Relaxed structures from a DFT study of an ordered monolayer of the aminosilane C16H21NSi (O-H* + R-SiMe2(NMe2) → O-SiMe2R* + HNMe2, R = biphenyl-4-yl) on α-cristobalite SiO2(101) with 4.9 single silanols per nm²; 2.45 molecules per nm², 2 per cell

They can include metastable forms, forms that only their symmetry keeps from distorting, and reference structures, such as a clean host or a free molecule. Many lattices were held, and may come from another functional. Learned potentials proposed many of the starting structures, and made any amorphous part.

A slab (28 C, 36 H, 32 O and 18 Si atoms), relaxed in rev-vdW-DF2 with the first 20 atoms held:
114
Lattice="7.4545 -6.3459 0 5.4021 6.3459 0 0 0 42" pbc="T T F"
H 10.807 -0.359 1
H 7.08 2.814 1
H 5.457 -2.989 1.474
H 1.73 0.184 1.474
O 9.588 -2.071 2.332
O 5.86 1.102 2.332
Si 10.316 -0.631 2.355
Si 6.589 2.542 2.355
Si 5.981 -2.879 2.843
Si 2.254 0.294 2.843
O 9.267 0.518 2.774
O 5.539 3.691 2.774
O 7.454 -3.53 2.898
O 3.727 -0.357 2.898
Si 8.959 -3.156 3.345
O 6.11 -1.333 3.29
Si 5.232 0.017 3.345
O 2.383 1.84 3.29
O 11.533 -0.595 3.414
O 7.806 2.577 3.414
O 5.015 -3.67 3.896
O 1.287 -0.499 3.897
Si 9.107 1.715 3.867
Si 5.378 4.885 3.873
O 5.259 0.675 4.832
O 8.955 -2.516 4.851
O 8.916 1.098 5.358
O 5.18 4.268 5.367
O 3.98 -1.1 6.298
Si 4.671 0.376 6.314
O 7.719 -4.275 6.369
Si 8.416 -2.803 6.361
O 3.579 1.509 6.722
O 7.333 -1.675 6.823
Si 9.532 1.254 6.859
Si 5.798 4.393 6.873
O 11.005 0.578 6.983
O 7.282 3.735 6.967
O 4.31 -3.532 7.288
O 0.544 -0.398 7.326
Si 7.127 -5.368 7.42
O 9.652 -2.721 7.421
Si 3.397 -2.184 7.369
O 5.882 0.453 7.397
Si 7.17 -0.434 7.869
O 8.507 0.499 7.873
Si 3.461 2.689 7.853
O 4.825 3.578 7.893
O 7.266 -4.767 8.93
O 3.393 -1.58 8.89
H 4.222 -1.232 9.268
O 6.866 -0.945 9.383
O 3.266 2.083 9.36
H 10.036 -0.269 9.497
H 11.548 -1.219 9.595
H 2.422 1.629 9.554
H 6.544 2.119 9.85
H 1.217 -0.948 10.137
C 10.951 -0.432 10.081
H 4.949 -3.401 10.316
H 8.246 1.866 10.339
Si 6.571 -5.263 10.389
H 8.527 -2.578 10.614
C 7.2 1.679 10.623
Si 6.796 -0.131 10.858
H 4.361 0.381 10.943
C 5.567 -3.866 11.102
H 10.668 -0.817 11.07
C 1.228 -0.603 11.176
C 5.063 -0.236 11.529
H 6.195 -3.089 11.561
C 8.711 -2.144 11.603
H 4.693 -1.268 11.58
C 0.437 0.49 11.574
H 6.983 2.216 11.562
H 2.657 -2.095 11.709
H 10.296 2.085 11.881
C 8.006 -0.996 11.995
H 2.833 2.81 12.011
C 2.043 -1.274 12.079
C 9.711 -2.695 12.403
H 5.055 0.153 12.562
C 7.955 -5.471 12.925
H 8.497 2.916 13.212
H 7.352 -4.63 13.284
C 8.302 -0.461 13.264
C 2.107 -0.893 13.431
C 10.043 -2.129 13.646
H 7.762 0.421 13.63
H 3.692 1.717 13.566
C 1.316 0.201 13.833
C 3.463 -2.903 14.095
C 9.287 -1.02 14.076
C 4.196 2.383 14.269
C 3.011 -1.599 14.368
C 3.719 3.694 14.449
H 10.106 1.787 14.689
H 5.632 0.881 14.842
C 4.362 -3.551 14.939
H 1.322 0.522 14.878
C 5.289 1.908 14.995
H 9.471 -0.585 15.061
C 4.377 4.504 15.393
C 3.477 -0.981 15.542
H 11.517 -0.805 15.531
H 3.169 0.039 15.779
C 5.926 2.724 15.931
C 4.824 -2.917 16.095
C 5.459 4.025 16.129
C 4.368 -1.632 16.396
H 6.789 2.357 16.492
H 5.535 -3.419 16.755
H 5.961 4.68 16.845
H 4.725 -1.119 17.292

A slab (28 C, 36 H, 32 O and 18 Si atoms), relaxed in rev-vdW-DF2 with the first 20 atoms held:
114
Lattice="9.1294 3.173 0 1.6749 9.5189 0 0 0 42" pbc="T T F"
H 7.08 2.814 1
H 3.353 5.987 1
H 7.132 6.53 1.474
H 3.405 9.703 1.474
O 2.133 4.275 2.332
O 7.535 10.621 2.332
Si 6.589 2.542 2.355
Si 2.862 5.715 2.355
O 5.539 3.691 2.774
Si 7.656 6.64 2.843
O 1.812 6.864 2.774
Si 3.929 9.813 2.843
O 9.129 5.989 2.898
O 5.402 9.162 2.898
O 2.383 1.84 3.29
Si 1.505 3.19 3.345
O 7.785 8.186 3.29
Si 6.907 9.536 3.345
O 4.078 5.75 3.414
O 9.481 12.096 3.414
Si 5.382 4.884 3.883
O 6.687 5.853 3.895
Si 1.653 8.063 3.856
O 2.963 9.024 3.894
O 1.488 3.871 4.831
O 6.91 10.147 4.853
O 1.448 7.435 5.335
O 5.238 4.273 5.389
Si 0.908 3.625 6.331
O 9.283 5.354 6.325
Si 6.35 9.913 6.358
O 5.686 8.437 6.49
O 3.565 1.535 6.7
Si 2.093 7.653 6.812
O 9.007 7.967 6.801
Si 5.803 4.407 6.922
O 3.546 6.937 6.929
O 7.29 3.772 7.117
O 2.303 9.228 7.155
O 2.151 3.663 7.386
Si 8.835 4.207 7.399
O 5.923 5.96 7.38
O 7.572 10.093 7.418
Si 5.037 7.322 7.482
Si 3.402 2.722 7.81
O 4.779 3.587 7.898
Si 8.863 9.196 7.869
O 10.194 10.135 7.856
O 9.041 4.742 8.933
O 5.021 7.85 9.021
H 0.838 1.756 9.201
O 2.948 2.12 9.273
H 2.427 5.977 9.421
O 8.638 8.693 9.391
H 3.909 5.002 9.648
H 3.537 1.499 9.744
H 8.519 11.87 9.913
C 3.279 5.792 10.086
H 7.106 5.953 10.15
H 10.196 11.337 10.184
H 6.127 9.435 10.399
Si 4.348 7.267 10.459
H 2.871 9.276 10.527
C 9.18 11.301 10.592
H 9.78 6.923 10.672
Si 8.531 9.567 10.824
H 2.902 5.405 11.044
C 6.774 5.874 11.191
C 3.426 8.682 11.271
C 6.719 9.768 11.268
H 6.509 10.83 11.48
C 5.625 6.552 11.626
H 9.174 11.824 11.564
C 0.859 4.123 11.679
H 8.37 4.523 11.671
H 4.109 9.355 11.812
H 2.695 8.296 11.999
C 7.503 5.063 12.06
C 9.498 8.555 12.062
H 6.405 9.162 12.129
H 1.99 2.378 12.209
C 1.624 3.352 12.546
C 5.258 6.412 12.98
H 3.952 2.121 13.236
H 0.63 1.078 13.393
C 7.107 4.883 13.397
H 4.37 6.926 13.365
C 9.805 9.01 13.357
H 9.472 10 13.694
C 1.91 3.793 13.849
C 5.982 5.598 13.848
C 9.199 3.705 14.152
C 1.426 5.055 14.237
C 3.667 2.06 14.288
C 7.82 3.943 14.292
H 6.769 10.022 14.727
C 2.664 2.917 14.773
H 5.667 5.511 14.891
H 3.491 9.015 14.875
C 2.413 9.159 14.99
C 5.992 10.678 15.129
H 1.663 5.445 15.231
C 7.13 3.242 15.299
H 6.052 3.376 15.409
C 1.714 8.476 15.988
C 2.353 2.863 16.143
C 9.471 11.864 16.134
H 1.554 3.495 16.538
C 5.665 10.629 16.487
H 2.239 7.782 16.65
H 8.907 11.325 16.9
C 3.012 1.972 16.989
H 6.168 9.92 17.148
H 2.742 1.933 18.047

A slab (28 C, 36 H, 32 O and 18 Si atoms), relaxed in rev-vdW-DF2 with the first 20 atoms held:
114
Lattice="7.4545 -6.3459 0 5.4021 6.3459 0 0 0 42" pbc="T T F"
H 10.807 -0.359 1
H 7.08 2.814 1
H 5.457 -2.989 1.474
H 1.73 0.184 1.474
O 9.588 -2.071 2.332
O 5.86 1.102 2.332
Si 10.316 -0.631 2.355
Si 6.589 2.542 2.355
Si 5.981 -2.879 2.843
Si 2.254 0.294 2.843
O 9.267 0.518 2.774
O 5.539 3.691 2.774
O 7.454 -3.53 2.898
O 3.727 -0.357 2.898
Si 8.959 -3.156 3.345
O 6.11 -1.333 3.29
Si 5.232 0.017 3.345
O 2.383 1.84 3.29
O 11.533 -0.595 3.414
O 7.806 2.577 3.414
O 5.014 -3.672 3.896
O 1.288 -0.494 3.895
Si 9.104 1.711 3.872
Si 5.381 4.888 3.868
O 8.985 -2.489 4.826
O 5.218 0.648 4.854
O 8.897 1.094 5.364
O 5.213 4.275 5.364
O 7.723 -4.252 6.316
Si 8.409 -2.776 6.314
O 4.016 -1.084 6.446
Si 4.703 0.389 6.377
O 7.312 -1.646 6.719
O 3.624 1.525 6.828
O 11.025 0.556 6.912
Si 9.539 1.215 6.859
Si 5.83 4.446 6.865
O 7.301 3.77 7.008
O 4.291 -3.579 7.314
O 0.6 -0.337 7.288
Si 7.122 -5.348 7.362
O 9.634 -2.683 7.38
O 5.959 0.495 7.411
Si 3.424 -2.206 7.464
Si 7.201 -0.465 7.849
O 8.585 0.393 7.893
Si 3.46 2.774 7.864
O 4.803 3.697 7.878
O 7.052 -4.764 8.889
O 3.567 -1.677 9.003
H 7.847 -4.38 9.301
O 6.979 -1.073 9.353
O 3.155 2.281 9.38
H 6.395 2.744 9.424
H 6.095 -1.438 9.55
H 7.919 1.834 9.642
H 10.162 -0.969 9.843
C 7.265 2.604 10.08
H 4.438 5.153 10.227
H 1.193 -0.368 10.281
Si 2.837 -2.207 10.44
H 10.363 2.056 10.399
C 10.869 -1.396 10.575
H 4.462 0.518 10.756
Si 3.067 3.132 10.833
H 8.085 -2.768 10.857
H 6.914 2.209 11.043
C 1.778 -0.816 11.102
H 8.43 -4.438 11.415
C 4.942 -3.859 11.406
C 8.771 -3.393 11.455
H 10.714 -0.854 11.524
H 2.378 -0.021 11.57
C 4.825 1.038 11.648
C 4.124 -2.749 11.692
C 4.335 2.321 11.948
H 6.476 5.135 11.853
H 6.315 -5.335 12.132
H 6.174 -0.559 12.164
C 5.726 -4.453 12.39
C 5.812 0.438 12.425
H 8.679 -3.064 12.504
H 8.415 -0.42 12.645
C 4.149 -2.258 13.01
C 4.887 2.98 13.063
H 3.541 -1.388 13.279
H 4.57 3.998 13.316
H 8.034 -5.431 13.379
C 6.353 1.097 13.54
C 5.745 -3.963 13.708
C 8.391 -0.344 13.737
C 5.874 2.383 13.847
C 4.951 -2.838 13.993
H 10.115 -1.611 14.014
C 7.715 -5.36 14.419
C 7.4 0.441 14.351
C 9.35 -1.004 14.503
H 6.308 2.936 14.685
C 6.566 -4.62 14.752
H 4.975 -2.394 14.991
H 1.921 -0.199 15.113
C 1.026 0.359 15.402
C 7.412 0.559 15.751
C 9.345 -0.89 15.894
C 6.21 -4.539 16.11
H 6.636 1.148 16.246
H 5.299 -4.011 16.398
H 10.101 -1.407 16.488
C 8.373 -0.103 16.515
C 0.662 0.455 16.746
C 6.976 -5.164 17.093
H 1.262 -0.03 17.518
H 8.358 -0.011 17.604
H 6.67 -5.093 18.14
